Relaxed point defects in SnCaTe2 (P-3m1)

Each is one defect in a periodic cell, named by the atoms that it adds and removes. Nearby atoms may have rearranged, and its site needn't be the most stable one. Unless it was free, the lattice is the bulk crystal's, which may come from another functional.

Te in place of one Ca atom (Ca20Sn21Te43, charge -3, atomic moments summing to 0.6 μB), loosely relaxed in r2SCAN:
84
Lattice="9.0225 7.8137 0 11.2781 -3.9069 0 4.5113 0 -22.4942" pbc="T T T"
Sn 18.106 -0.051 -22.469
Sn 11.305 3.924 -22.48
Sn 20.489 3.915 -22.433
Sn 13.594 7.761 -22.433
Te 15.867 -1.327 -20.572
Te 9.047 2.596 -20.585
Te 13.601 2.597 -20.578
Te 18.07 2.611 -20.593
Te 15.83 6.465 -20.562
Te 11.333 -1.196 -20.485
Te 22.506 2.559 -20.439
Ca 13.575 -2.581 -18.757
Ca 6.794 1.285 -18.775
Ca 15.827 1.289 -18.784
Ca 13.558 5.193 -18.755
Ca 18.092 5.217 -18.767
Ca 20.269 1.282 -18.728
Ca 11.317 1.36 -18.74
Te 4.528 -0.001 -16.882
Te 9.026 0.005 -16.875
Te 13.554 0.023 -16.872
Te 18.04 -0.013 -16.87
Te 11.284 3.922 -16.863
Te 15.816 3.905 -16.888
Te 20.305 3.927 -16.864
Sn 13.519 -2.588 -14.976
Sn 6.765 1.274 -14.984
Sn 11.268 1.304 -14.976
Sn 15.802 1.311 -14.997
Sn 20.284 1.306 -14.958
Sn 13.546 5.213 -14.979
Sn 18.059 5.207 -14.961
Te 13.518 2.566 -13.156
Te 11.293 6.518 -13.154
Te 6.742 -1.298 -13.134
Te 11.285 -1.31 -13.13
Te 15.792 -1.287 -13.127
Te 8.989 2.603 -13.138
Te 18.044 2.568 -13.127
Ca 8.98 0.011 -11.251
Ca 11.262 3.912 -11.308
Ca 15.729 3.864 -11.296
Ca 20.318 3.893 -11.263
Ca 13.565 -0.031 -11.205
Ca 4.504 0.098 -11.227
Ca 6.734 3.884 -11.195
Te 11.29 1.318 -9.57
Te 17.964 5.139 -9.597
Te 13.495 5.316 -9.558
Te 9.022 5.18 -9.465
Te 13.47 -2.617 -9.415
Te 6.788 1.301 -9.373
Te 15.79 1.348 -9.401
Sn 11.101 -1.403 -7.707
Sn 13.529 2.781 -7.658
Sn 6.748 -1.269 -7.561
Sn 18.056 2.528 -7.591
Sn 9.055 2.615 -7.522
Sn 11.317 6.527 -7.495
Sn 15.681 -1.246 -6.679
Te 12.872 0.338 -6.112
Te 4.576 -0.222 -5.676
Te 7.005 3.94 -5.708
Te 8.964 -0.069 -5.612
Te 15.818 3.796 -5.602
Te 11.306 3.941 -5.578
Te 20.383 3.934 -5.595
Te 14.848 -0.672 -3.991
Ca 6.808 -1.371 -3.701
Ca 11.611 -1.322 -3.725
Ca 13.689 2.34 -3.74
Ca 9.051 2.535 -3.724
Ca 18.094 2.553 -3.717
Ca 11.34 6.487 -3.676
Te 9.124 -2.609 -1.904
Te 11.319 1.274 -1.869
Te 9.054 5.145 -1.866
Te 13.589 5.127 -1.867
Te 6.795 1.26 -1.843
Te 2.165 1.061 -1.575
Te 15.957 1.517 -1.563
Sn 8.941 0.02 -0.091
Sn 4.587 -0.07 -0.021
Sn 11.344 3.871 -0.001

Ca in place of one Te atom (Ca22Sn21Te41, charge +2), loosely relaxed in r2SCAN:
84
Lattice="9.0225 7.8137 0 11.2781 -3.9069 0 4.5113 0 -22.4942" pbc="T T T"
Sn 15.794 -3.881 -22.487
Sn 13.556 -0.02 -22.489
Sn 18.029 -0.01 -22.484
Te 11.259 -1.298 -20.614
Te 15.795 -1.281 -20.564
Te 9.025 2.595 -20.632
Te 13.552 2.615 -20.638
Te 18.052 2.634 -20.595
Te 22.538 2.619 -20.64
Te 15.807 6.532 -20.631
Ca 11.288 1.334 -18.855
Ca 20.318 1.286 -18.851
Ca 13.533 5.217 -18.87
Ca 13.492 -2.605 -18.796
Ca 6.81 1.296 -18.775
Ca 18.027 5.241 -18.801
Ca 15.792 1.374 -18.749
Te 4.495 -0.066 -17.008
Te 13.459 0.049 -16.966
Te 18.11 0.043 -16.952
Te 11.28 3.918 -16.863
Te 9.073 0.017 -16.803
Te 20.28 3.886 -16.805
Te 15.762 3.981 -16.849
Ca 15.773 -1.331 -15.509
Sn 13.498 5.282 -15.06
Sn 11.378 1.311 -15.024
Sn 8.99 5.124 -15.023
Sn 17.985 5.177 -15.013
Sn 13.137 -2.81 -14.683
Sn 7.128 1.122 -14.649
Sn 15.765 1.591 -14.5
Te 6.794 -1.323 -13.06
Te 11.242 -1.326 -13.052
Te 9.08 2.573 -13.055
Te 11.216 6.489 -13.061
Te 18.07 2.631 -13.049
Te 13.519 2.69 -13.022
Ca 4.504 -0.036 -11.206
Ca 13.535 0.029 -11.226
Ca 6.772 3.915 -11.229
Ca 9.007 -0.017 -11.126
Ca 11.277 3.916 -11.102
Ca 15.819 3.902 -11.122
Ca 20.299 3.924 -11.118
Te 13.581 -2.571 -9.433
Te 6.725 1.327 -9.44
Te 11.294 1.288 -9.382
Te 15.796 1.265 -9.416
Te 8.994 5.198 -9.373
Te 13.545 5.232 -9.37
Te 18.049 5.215 -9.326
Sn 6.766 -1.296 -7.465
Sn 11.288 -1.303 -7.465
Sn 4.514 2.6 -7.49
Sn 9.004 2.611 -7.469
Sn 13.541 2.566 -7.469
Sn 18.036 2.586 -7.462
Sn 11.296 6.526 -7.469
Te 4.504 -0.014 -5.591
Te 9.039 -0.015 -5.598
Te 13.543 -0.015 -5.587
Te 6.778 3.882 -5.585
Te 11.278 3.893 -5.616
Te 15.788 3.894 -5.595
Te 20.295 3.885 -5.596
Ca 6.775 -1.321 -3.7
Ca 11.278 -1.322 -3.695
Ca 4.52 2.582 -3.692
Ca 9.036 2.587 -3.69
Ca 13.532 2.588 -3.699
Ca 18.04 2.585 -3.691
Ca 11.271 6.496 -3.696
Te 9.025 -2.623 -1.86
Te 2.255 1.297 -1.859
Te 6.783 1.278 -1.864
Te 11.283 1.285 -1.855
Te 15.78 1.283 -1.857
Te 9.025 5.202 -1.853
Te 13.531 5.197 -1.876
Sn 4.514 -0.014 -0.022
Sn 6.769 3.901 -0.021
Sn 11.29 3.916 -0.011
Sn 15.78 3.902 -0.01

Ca in place of one Te atom (Ca22Sn21Te41, charge +4), relaxed in r2SCAN:
84
Lattice="9.0225 7.8137 0 11.2781 -3.9069 0 4.5113 0 -22.4942" pbc="T T T"
Te 9.025 2.593 -20.658
Te 13.547 2.615 -20.656
Te 22.541 2.621 -20.663
Te 11.235 -1.282 -20.592
Te 15.791 -1.295 -20.575
Te 18.072 2.642 -20.593
Te 15.803 6.482 -20.592
Ca 13.484 -2.611 -18.877
Ca 6.808 1.283 -18.868
Ca 20.352 1.281 -18.908
Ca 11.279 1.372 -18.893
Ca 15.795 1.357 -18.868
Ca 13.482 5.183 -18.908
Ca 18.042 5.219 -18.826
Te 4.49 -0.115 -17.043
Te 13.433 0.067 -17
Te 18.155 0.072 -17.009
Te 11.272 3.928 -16.857
Te 9.015 0.011 -16.757
Te 15.787 3.909 -16.764
Te 20.295 3.915 -16.769
Ca 15.799 -1.308 -15.732
Sn 11.403 1.361 -15.012
Sn 8.999 5.098 -15.007
Sn 13.422 5.318 -15.013
Sn 18.043 5.197 -14.881
Sn 13.127 -2.812 -14.835
Sn 7.175 1.076 -14.805
Sn 15.782 1.763 -14.816
Te 6.768 -1.289 -13.075
Te 11.297 -1.31 -13.086
Te 9.03 2.564 -13.087
Te 13.555 2.636 -13.085
Te 18.032 2.587 -13.081
Te 11.229 6.539 -13.09
Ca 4.496 -0.176 -11.054
Ca 8.985 -0.019 -11.119
Ca 11.286 3.919 -11.129
Ca 15.826 3.886 -11.12
Ca 20.305 3.952 -11.119
Ca 13.386 0.105 -11.05
Ca 6.926 3.991 -11.045
Te 13.59 -2.559 -9.452
Te 15.796 1.242 -9.453
Te 6.704 1.334 -9.46
Te 11.197 1.346 -9.336
Te 13.553 5.132 -9.333
Te 18.05 5.211 -9.341
Te 9.096 5.26 -9.335
Sn 4.515 2.604 -7.467
Sn 6.787 -1.307 -7.433
Sn 11.269 -1.309 -7.427
Sn 13.528 2.545 -7.414
Sn 8.981 2.637 -7.41
Sn 18.047 2.612 -7.42
Sn 11.335 6.533 -7.419
Te 4.535 -0.007 -5.58
Te 9.037 -0.014 -5.601
Te 13.536 -0.033 -5.579
Te 6.763 3.901 -5.57
Te 11.278 3.893 -5.616
Te 15.792 3.893 -5.601
Te 20.297 3.888 -5.604
Ca 6.785 -1.326 -3.695
Ca 11.277 -1.323 -3.688
Ca 4.517 2.584 -3.684
Ca 9.028 2.588 -3.684
Ca 13.526 2.577 -3.696
Ca 18.043 2.59 -3.68
Ca 11.279 6.503 -3.697
Te 9.035 -2.628 -1.851
Te 2.256 1.296 -1.855
Te 6.778 1.271 -1.858
Te 11.27 1.281 -1.851
Te 15.774 1.291 -1.853
Te 9.035 5.202 -1.858
Te 13.533 5.194 -1.885
Sn 6.769 3.901 -0.065
Sn 11.284 -3.896 -0.019
Sn 4.516 -0.027 -0.037
Sn 9.038 -0.015 -0.017
Sn 13.519 -0.014 -0.02
Sn 11.296 3.919 -0.038
Sn 15.769 3.911 -0.034

Ca in place of one Te atom (Ca22Sn21Te41, charge -2), loosely relaxed in r2SCAN:
84
Lattice="9.0225 7.8137 0 11.2781 -3.9069 0 4.5113 0 -22.4942" pbc="T T T"
Ca 18.013 -0.017 -22.484
Sn 15.799 -3.593 -22.234
Sn 13.826 -0.155 -22.246
Te 11.231 -1.286 -20.605
Sn 15.829 -1.273 -20.568
Te 9.063 2.619 -20.648
Te 13.543 2.643 -20.619
Te 18.063 2.641 -20.629
Te 22.518 2.589 -20.611
Te 15.791 6.505 -20.605
Ca 13.55 -2.571 -18.839
Ca 6.749 1.33 -18.836
Ca 11.275 1.328 -18.816
Ca 15.797 1.289 -18.83
Ca 20.288 1.319 -18.802
Ca 13.527 5.234 -18.804
Ca 18.036 5.211 -18.804
Te 4.501 -0.001 -16.862
Te 9.013 0.023 -16.892
Te 13.507 0.027 -16.868
Te 18.051 0.018 -16.867
Te 11.27 3.921 -16.89
Te 15.777 3.914 -16.887
Te 20.292 3.918 -16.88
Sn 13.526 -2.613 -15.001
Sn 6.772 1.31 -14.998
Sn 11.289 1.296 -15.003
Sn 15.767 1.312 -14.998
Sn 20.277 1.295 -14.998
Sn 13.524 5.24 -15
Sn 18.041 5.208 -15.003
Te 6.76 -1.306 -13.097
Te 11.267 -1.31 -13.099
Te 15.777 -1.31 -13.101
Te 9.005 2.599 -13.085
Te 13.525 2.595 -13.093
Te 18.034 2.6 -13.101
Te 11.272 6.506 -13.091
Ca 4.503 0 -11.259
Ca 9.017 -0.005 -11.254
Ca 13.526 -0.004 -11.259
Ca 18.034 -0.005 -11.257
Ca 11.27 3.901 -11.254
Ca 15.781 3.905 -11.258
Ca 20.294 3.907 -11.256
Te 13.528 -2.602 -9.405
Te 6.763 1.301 -9.401
Te 11.276 1.3 -9.403
Te 15.786 1.303 -9.408
Te 9.015 5.21 -9.41
Te 13.529 5.214 -9.41
Te 18.039 5.208 -9.408
Sn 6.755 -1.317 -7.517
Sn 11.266 -1.316 -7.523
Sn 15.786 -1.303 -7.516
Sn 9.018 2.605 -7.511
Sn 13.522 2.605 -7.509
Sn 18.038 2.582 -7.507
Sn 11.274 6.504 -7.503
Te 4.5 -0.023 -5.634
Te 9.018 -0.029 -5.638
Te 13.513 -0.009 -5.633
Te 6.764 3.887 -5.634
Te 11.279 3.892 -5.621
Te 15.796 3.885 -5.613
Te 20.295 3.882 -5.621
Ca 6.771 -1.301 -3.696
Ca 11.263 -1.323 -3.696
Ca 9.024 2.536 -3.69
Ca 4.478 2.606 -3.719
Ca 13.537 2.589 -3.705
Ca 18.058 2.567 -3.674
Ca 11.26 6.512 -3.686
Te 6.673 1.327 -1.954
Te 9.042 5.103 -1.952
Te 9.008 -2.627 -1.923
Te 2.256 1.309 -1.915
Te 11.31 1.292 -1.905
Te 15.783 1.307 -1.877
Te 13.534 5.204 -1.905
Sn 6.84 3.878 -0.065
Sn 4.568 0.035 -0.048
Sn 11.233 3.947 -0.043
Sn 15.837 3.921 -0.002

Ca in place of one Te atom (Ca22Sn21Te41, charge -4), loosely relaxed in r2SCAN:
84
Lattice="9.0225 7.8137 0 11.2781 -3.9069 0 4.5113 0 -22.4942" pbc="T T T"
Sn 15.766 4.063 -22.487
Sn 13.663 -0.054 -21.859
Sn 17.976 0.008 -21.125
Te 15.697 6.644 -20.698
Te 11.261 -1.37 -20.597
Te 9.33 2.242 -20.6
Te 22.395 2.497 -20.629
Te 17.954 3.06 -20.627
Te 13.563 2.754 -20.539
Sn 15.581 -1.236 -20.084
Ca 20.087 1.145 -18.987
Ca 13.488 5.355 -18.864
Ca 13.376 -2.763 -18.763
Ca 6.802 1.413 -18.791
Ca 17.912 5.424 -18.757
Ca 11.443 1.239 -18.722
Ca 15.895 1.484 -18.734
Te 11.241 3.934 -16.905
Te 20.186 3.851 -16.851
Te 4.482 -0.005 -16.831
Te 13.547 -0.015 -16.777
Te 9.036 0.07 -16.805
Te 15.725 4.012 -16.821
Te 18.045 0.022 -16.73
Sn 13.465 -2.669 -15.002
Sn 11.385 1.301 -15.002
Sn 8.985 5.155 -15.016
Sn 18.016 5.222 -14.984
Sn 13.466 5.262 -15.04
Sn 6.772 1.317 -14.928
Sn 15.767 1.299 -14.922
Te 6.743 -1.33 -13.068
Te 11.265 -1.324 -13.081
Te 15.753 -1.326 -13.099
Te 8.987 2.572 -13.066
Te 18.031 2.592 -13.079
Te 13.524 2.587 -13.042
Te 11.27 6.498 -13.047
Ca 4.503 -0.026 -11.268
Ca 9.008 -0.03 -11.274
Ca 13.523 -0.023 -11.266
Ca 6.753 3.877 -11.274
Ca 11.252 3.878 -11.266
Ca 15.786 3.883 -11.259
Ca 20.299 3.88 -11.27
Te 13.52 5.177 -9.46
Te 13.532 -2.638 -9.422
Te 6.764 1.268 -9.447
Te 11.273 1.256 -9.439
Te 15.791 1.263 -9.448
Te 9.011 5.185 -9.432
Te 18.068 5.183 -9.442
Sn 11.267 -1.348 -7.637
Sn 11.293 6.445 -7.56
Sn 6.704 -1.344 -7.521
Sn 4.559 2.575 -7.548
Sn 9.016 2.557 -7.533
Sn 13.562 2.558 -7.513
Sn 18.039 2.577 -7.521
Te 4.536 -0.075 -5.713
Te 8.963 -0.054 -5.727
Te 13.602 -0.027 -5.721
Te 11.295 3.758 -5.69
Te 20.297 3.802 -5.737
Te 6.815 3.859 -5.706
Te 15.769 3.855 -5.651
Ca 11.29 -1.342 -3.966
Ca 4.608 2.624 -3.756
Ca 11.25 6.303 -3.801
Ca 6.774 -1.335 -3.691
Ca 18.078 2.557 -3.7
Ca 9.053 2.453 -3.648
Ca 13.532 2.453 -3.636
Te 2.411 1.116 -2.323
Te 9.061 -2.647 -2.037
Te 11.301 1.098 -1.988
Te 6.723 1.26 -1.961
Te 8.999 5.098 -2.008
Te 13.528 5.114 -1.987
Te 15.86 1.28 -1.927
Ca 11.642 -1.799 -0.477
Sn 4.493 -0.003 -0.088
Sn 15.905 3.831 -0.076
Sn 6.777 3.874 -0.1

Ca in place of one Te atom (Ca22Sn21Te41, charge +3, atomic moments summing to 0.3 μB), relaxed in r2SCAN:
84
Lattice="9.0225 7.8137 0 11.2781 -3.9069 0 4.5113 0 -22.4942" pbc="T T T"
Te 11.246 -1.291 -20.601
Te 15.791 -1.292 -20.579
Te 9.022 2.592 -20.643
Te 13.552 2.616 -20.647
Te 18.059 2.635 -20.593
Te 22.54 2.616 -20.648
Te 15.803 6.503 -20.606
Ca 20.33 1.28 -18.872
Ca 11.288 1.354 -18.871
Ca 13.506 5.2 -18.875
Ca 13.493 -2.607 -18.828
Ca 6.799 1.292 -18.814
Ca 15.794 1.353 -18.809
Ca 18.034 5.225 -18.806
Te 4.495 -0.083 -17.008
Te 13.455 0.057 -16.975
Te 18.121 0.051 -16.971
Te 11.276 3.92 -16.853
Te 9.046 0.011 -16.78
Te 15.775 3.935 -16.789
Te 20.284 3.897 -16.786
Ca 15.785 -1.318 -15.555
Sn 11.398 1.335 -15.014
Sn 8.989 5.102 -15.012
Sn 13.453 5.31 -15.024
Sn 18.025 5.19 -14.934
Sn 13.123 -2.824 -14.768
Sn 7.166 1.088 -14.75
Sn 15.77 1.729 -14.715
Te 6.783 -1.309 -13.064
Te 11.267 -1.32 -13.066
Te 9.058 2.565 -13.069
Te 18.047 2.61 -13.063
Te 13.537 2.665 -13.054
Te 11.217 6.508 -13.07
Ca 4.502 -0.079 -11.137
Ca 8.997 -0.019 -11.116
Ca 13.478 0.053 -11.143
Ca 6.83 3.938 -11.144
Ca 11.282 3.915 -11.11
Ca 15.82 3.895 -11.114
Ca 20.299 3.94 -11.113
Te 13.581 -2.569 -9.425
Te 6.722 1.329 -9.431
Te 11.259 1.311 -9.358
Te 15.797 1.257 -9.421
Te 9.034 5.222 -9.358
Te 13.546 5.197 -9.351
Te 18.049 5.212 -9.325
Sn 4.515 2.601 -7.474
Sn 6.775 -1.302 -7.447
Sn 11.28 -1.306 -7.441
Sn 8.995 2.62 -7.438
Sn 13.538 2.561 -7.44
Sn 18.041 2.597 -7.438
Sn 11.31 6.529 -7.439
Te 4.516 -0.013 -5.584
Te 9.035 -0.016 -5.595
Te 13.541 -0.02 -5.581
Te 6.773 3.888 -5.577
Te 11.278 3.893 -5.613
Te 15.79 3.893 -5.591
Te 20.296 3.887 -5.594
Ca 6.778 -1.323 -3.693
Ca 11.277 -1.322 -3.688
Ca 4.517 2.583 -3.685
Ca 9.032 2.585 -3.684
Ca 13.528 2.584 -3.693
Ca 18.043 2.586 -3.683
Ca 11.275 6.499 -3.692
Te 9.028 -2.627 -1.853
Te 2.255 1.296 -1.855
Te 6.777 1.275 -1.858
Te 11.276 1.281 -1.851
Te 15.779 1.288 -1.855
Te 9.03 5.198 -1.853
Te 13.533 5.195 -1.875
Sn 11.28 -3.891 -0.01
Sn 4.515 -0.021 -0.029
Sn 9.039 -0.017 -0.011
Sn 13.519 -0.013 -0.009
Sn 6.768 3.9 -0.041
Sn 11.293 3.917 -0.025
Sn 15.773 3.905 -0.021

Ca in place of one Te atom (Ca22Sn21Te41, charge +1, atomic moments summing to 0.5 μB), relaxed in r2SCAN:
84
Lattice="9.0225 7.8137 0 11.2781 -3.9069 0 4.5113 0 -22.4942" pbc="T T T"
Sn 18.035 -0.002 -22.486
Te 11.287 -1.313 -20.696
Te 9.028 2.597 -20.67
Te 22.544 2.62 -20.665
Te 15.822 6.561 -20.669
Te 15.833 -1.267 -20.56
Te 13.571 2.624 -20.648
Te 18.068 2.642 -20.604
Ca 11.285 1.288 -18.909
Ca 20.33 1.263 -18.878
Ca 13.559 5.24 -18.898
Ca 13.498 -2.614 -18.83
Ca 18.039 5.28 -18.844
Ca 6.863 1.286 -18.696
Ca 15.813 1.403 -18.695
Te 4.481 -0.054 -17.05
Te 13.438 0.018 -17.046
Te 18.144 0.042 -16.961
Te 9.131 -0.014 -16.89
Te 11.284 3.893 -16.891
Te 15.765 4.009 -16.904
Te 20.263 3.851 -16.817
Ca 15.745 -1.288 -15.636
Sn 11.297 1.223 -15.14
Sn 8.957 5.065 -15.052
Sn 13.531 5.22 -15.137
Sn 17.898 5.209 -15.101
Sn 13.097 -2.875 -14.798
Sn 6.79 1.254 -14.154
Sn 15.71 1.181 -13.861
Te 11.278 -1.332 -13.054
Te 6.834 -1.388 -13.019
Te 9.078 2.577 -13.008
Te 18.046 2.648 -13.045
Te 13.502 2.787 -13
Te 11.24 6.493 -13.04
Ca 4.546 -0.023 -11.235
Ca 17.982 -0.016 -11.238
Ca 13.541 0.093 -11.208
Ca 9.035 -0.032 -11.109
Ca 11.26 3.935 -11.069
Ca 15.806 3.882 -11.071
Ca 20.318 3.916 -11.128
Te 13.611 -2.546 -9.458
Te 6.743 1.317 -9.401
Te 11.303 1.298 -9.359
Te 8.965 5.202 -9.358
Te 15.794 1.282 -9.324
Te 18.062 5.208 -9.306
Te 13.533 5.264 -9.348
Sn 6.755 -1.283 -7.471
Sn 11.292 -1.294 -7.481
Sn 4.508 2.594 -7.5
Sn 9.012 2.625 -7.489
Sn 13.558 2.589 -7.471
Sn 18.045 2.586 -7.451
Sn 11.274 6.529 -7.502
Te 4.497 -0.018 -5.594
Te 9.051 -0.012 -5.605
Te 13.546 0.001 -5.592
Te 6.791 3.882 -5.585
Te 11.276 3.921 -5.62
Te 15.793 3.91 -5.584
Te 20.299 3.904 -5.585
Ca 6.785 -1.31 -3.708
Ca 11.281 -1.309 -3.702
Ca 4.531 2.587 -3.71
Ca 9.049 2.601 -3.703
Ca 13.541 2.602 -3.712
Ca 18.054 2.595 -3.698
Ca 11.266 6.509 -3.703
Te 9.034 -2.611 -1.873
Te 2.262 1.313 -1.876
Te 6.807 1.289 -1.884
Te 11.301 1.303 -1.879
Te 15.797 1.278 -1.889
Te 9.036 5.214 -1.861
Te 13.539 5.209 -1.902
Sn 4.523 -0.005 -0.054
Sn 11.3 -3.854 -0.005
Sn 9.078 -0.011 -0.012
Sn 6.772 3.904 -0.036
Sn 11.286 3.931 -0.023
Sn 15.786 3.899 -0.037

Sn in place of one Te atom (Ca21Sn22Te41, charge -2), loosely relaxed in r2SCAN:
84
Lattice="9.0225 7.8137 0 11.2781 -3.9069 0 4.5113 0 -22.4942" pbc="T T T"
Sn 15.785 -3.649 -22.274
Sn 13.755 -0.129 -22.27
Sn 17.807 -0.12 -22.269
Te 11.252 -1.29 -20.61
Sn 15.785 -1.292 -20.57
Te 9.047 2.608 -20.611
Te 13.534 2.643 -20.619
Te 18.052 2.639 -20.611
Te 22.534 2.603 -20.613
Te 15.795 6.515 -20.612
Ca 13.526 -2.583 -18.816
Ca 6.765 1.32 -18.814
Ca 11.284 1.315 -18.812
Ca 15.787 1.32 -18.82
Ca 20.294 1.321 -18.811
Ca 13.532 5.231 -18.812
Ca 18.039 5.228 -18.801
Te 4.502 0.004 -16.871
Te 9.023 0.017 -16.879
Te 13.516 0.023 -16.868
Te 18.052 0.025 -16.871
Te 11.276 3.924 -16.892
Te 15.779 3.929 -16.878
Te 20.29 3.919 -16.879
Sn 13.529 -2.612 -14.995
Sn 6.772 1.312 -14.993
Sn 11.294 1.304 -14.995
Sn 15.781 1.313 -14.995
Sn 20.285 1.298 -14.996
Sn 13.529 5.232 -14.997
Sn 18.041 5.215 -14.993
Te 6.766 -1.304 -13.099
Te 11.273 -1.307 -13.098
Te 15.786 -1.306 -13.103
Te 9.012 2.602 -13.095
Te 13.53 2.598 -13.093
Te 18.041 2.6 -13.1
Te 11.275 6.506 -13.092
Ca 4.51 0.001 -11.258
Ca 9.023 0.001 -11.253
Ca 13.533 0 -11.256
Ca 18.043 0 -11.255
Ca 11.277 3.904 -11.255
Ca 15.788 3.907 -11.257
Ca 20.301 3.907 -11.254
Te 13.539 -2.6 -9.409
Te 6.768 1.31 -9.409
Te 11.284 1.305 -9.41
Te 15.794 1.307 -9.409
Te 9.024 5.211 -9.41
Te 13.536 5.213 -9.413
Te 18.046 5.212 -9.412
Sn 6.763 -1.313 -7.512
Sn 11.281 -1.304 -7.526
Sn 4.52 2.606 -7.513
Sn 9.016 2.605 -7.508
Sn 13.533 2.608 -7.509
Sn 18.047 2.591 -7.512
Sn 11.288 6.507 -7.506
Te 4.505 -0.014 -5.63
Te 9.024 -0.028 -5.639
Te 13.526 -0.007 -5.641
Te 6.772 3.888 -5.649
Te 11.287 3.878 -5.623
Te 15.797 3.898 -5.626
Te 20.319 3.896 -5.643
Ca 6.768 -1.298 -3.698
Ca 11.278 -1.317 -3.699
Ca 9.006 2.541 -3.695
Ca 4.475 2.625 -3.704
Ca 13.554 2.575 -3.692
Ca 18.099 2.597 -3.707
Ca 11.263 6.485 -3.7
Te 6.665 1.327 -1.953
Te 15.875 1.348 -1.955
Te 9.018 -2.61 -1.919
Te 2.246 1.276 -1.919
Te 11.293 1.29 -1.91
Te 9.043 5.103 -1.945
Te 13.533 5.198 -1.9
Sn 6.768 3.898 -0.109
Sn 15.814 3.862 -0.054
Sn 4.529 0.048 -0.04
Sn 11.231 3.912 -0.048

Sn in place of one Te atom (Ca21Sn22Te41, charge -1, atomic moments summing to 0.6 μB), relaxed in r2SCAN:
84
Lattice="9.0225 7.8137 0 11.2781 -3.9069 0 4.5113 0 -22.4942" pbc="T T T"
Sn 15.775 -3.702 -22.298
Sn 13.68 -0.136 -22.267
Sn 17.877 -0.121 -22.25
Te 11.264 -1.273 -20.638
Sn 15.78 -1.294 -20.598
Te 9.028 2.626 -20.639
Te 13.525 2.62 -20.637
Te 18.056 2.622 -20.633
Te 22.549 2.609 -20.63
Te 15.779 6.519 -20.626
Ca 13.493 -2.591 -18.792
Ca 6.793 1.314 -18.789
Ca 11.284 1.322 -18.795
Ca 15.79 1.338 -18.787
Ca 20.296 1.327 -18.795
Ca 13.53 5.228 -18.802
Ca 18.033 5.231 -18.799
Te 4.502 0.023 -16.906
Te 9.03 0.017 -16.895
Te 13.522 0.021 -16.886
Te 18.05 0.023 -16.884
Te 11.275 3.927 -16.901
Te 15.782 3.939 -16.891
Te 20.279 3.925 -16.891
Sn 13.531 -2.605 -14.987
Sn 6.767 1.316 -14.981
Sn 11.294 1.304 -14.992
Sn 15.783 1.311 -14.983
Sn 20.285 1.294 -14.992
Sn 13.522 5.231 -14.995
Sn 18.038 5.215 -14.981
Te 6.761 -1.3 -13.109
Te 11.275 -1.305 -13.11
Te 15.787 -1.303 -13.119
Te 9.015 2.601 -13.106
Te 13.531 2.608 -13.107
Te 18.041 2.602 -13.109
Te 11.274 6.511 -13.104
Ca 4.509 0.005 -11.252
Ca 13.534 0.001 -11.254
Ca 6.765 3.906 -11.251
Ca 11.278 3.908 -11.25
Ca 15.789 3.91 -11.251
Ca 9.023 -0.001 -11.248
Ca 20.301 3.911 -11.248
Te 13.539 -2.597 -9.403
Te 6.771 1.308 -9.403
Te 11.285 1.306 -9.406
Te 15.793 1.307 -9.406
Te 9.024 5.212 -9.405
Te 13.535 5.217 -9.407
Te 18.045 5.212 -9.403
Sn 6.767 -1.313 -7.518
Sn 11.282 -1.305 -7.528
Sn 4.519 2.608 -7.516
Sn 9.019 2.605 -7.51
Sn 13.535 2.607 -7.513
Sn 18.047 2.593 -7.514
Sn 11.286 6.509 -7.51
Te 4.511 -0.015 -5.622
Te 9.026 -0.031 -5.632
Te 13.531 -0.011 -5.63
Te 6.772 3.886 -5.628
Te 11.288 3.886 -5.619
Te 15.797 3.891 -5.615
Te 20.313 3.896 -5.626
Ca 6.77 -1.307 -3.715
Ca 11.279 -1.312 -3.707
Ca 9.026 2.55 -3.708
Ca 4.494 2.604 -3.709
Ca 13.542 2.576 -3.706
Ca 18.078 2.592 -3.711
Ca 11.269 6.493 -3.71
Te 9.009 -2.606 -1.899
Te 2.257 1.29 -1.906
Te 6.724 1.303 -1.908
Te 11.298 1.289 -1.891
Te 15.837 1.32 -1.908
Te 9.034 5.126 -1.925
Te 13.535 5.2 -1.89
Sn 4.503 0.033 -0.071
Sn 6.782 3.901 -0.1
Sn 11.234 3.9 -0.07
Sn 15.813 3.869 -0.065
